Relaxed crystal structures

BeGeN2 (Pca21), relaxed in r2SCAN:
{"group": "Pca2_1", "cell": {"a": 5.145, "b": 5.907, "c": 9.675}, "sites": [["Ge", "4a", 0.9249, 0.875, 0], ["Ge", "4a", 0.2504, 0.3746, 0.2503], ["Be", "4a", 0.9163, 0.3749, 0.0005], ["Be", "4a", 0.2497, 0.8752, 0.2499], ["N", "4a", 0.9237, 0.8838, 0.1921], ["N", "4a", 0.2536, 0.3829, 0.443], ["N", "4a", 0.9117, 0.3662, 0.1843], ["N", "4a", 0.239, 0.8667, 0.4323]]}

LiGe2BN4 (Pc), relaxed in r2SCAN:
{"group": "Pn", "cell": {"a": 5.87, "b": 5.217, "c": 4.831, "beta": 89.78}, "sites": [["Li", "2a", 0.875, 0.3326, 0], ["B", "2a", 0.6283, 0.8352, 0.011], ["Ge", "2a", 0.1274, 0.8523, 0.0078], ["Ge", "2a", 0.3779, 0.3308, 0.0064], ["N", "2a", 0.1154, 0.881, 0.3924], ["N", "2a", 0.3527, 0.2972, 0.3898], ["N", "2a", 0.6385, 0.833, 0.3367], ["N", "2a", 0.9008, 0.3254, 0.4147]]}

BeGeN2 (Pna21), relaxed in r2SCAN:
{"group": "Pna2_1", "cell": {"a": 10.315, "b": 4.918, "c": 5.911}, "sites": [["Ge", "4a", 0.8314, 0.3262, 0.625], ["Be", "4a", 0.8356, 0.3244, 0.1265], ["Ge", "4a", 0.9157, 0.825, 0.3753], ["Be", "4a", 0.9093, 0.8187, 0.8765], ["N", "4a", 0.8311, 0.7057, 0.6338], ["N", "4a", 0.8375, 0.6874, 0.1177], ["N", "4a", 0.9155, 0.2071, 0.3682], ["N", "4a", 0.906, 0.1896, 0.8843]]}
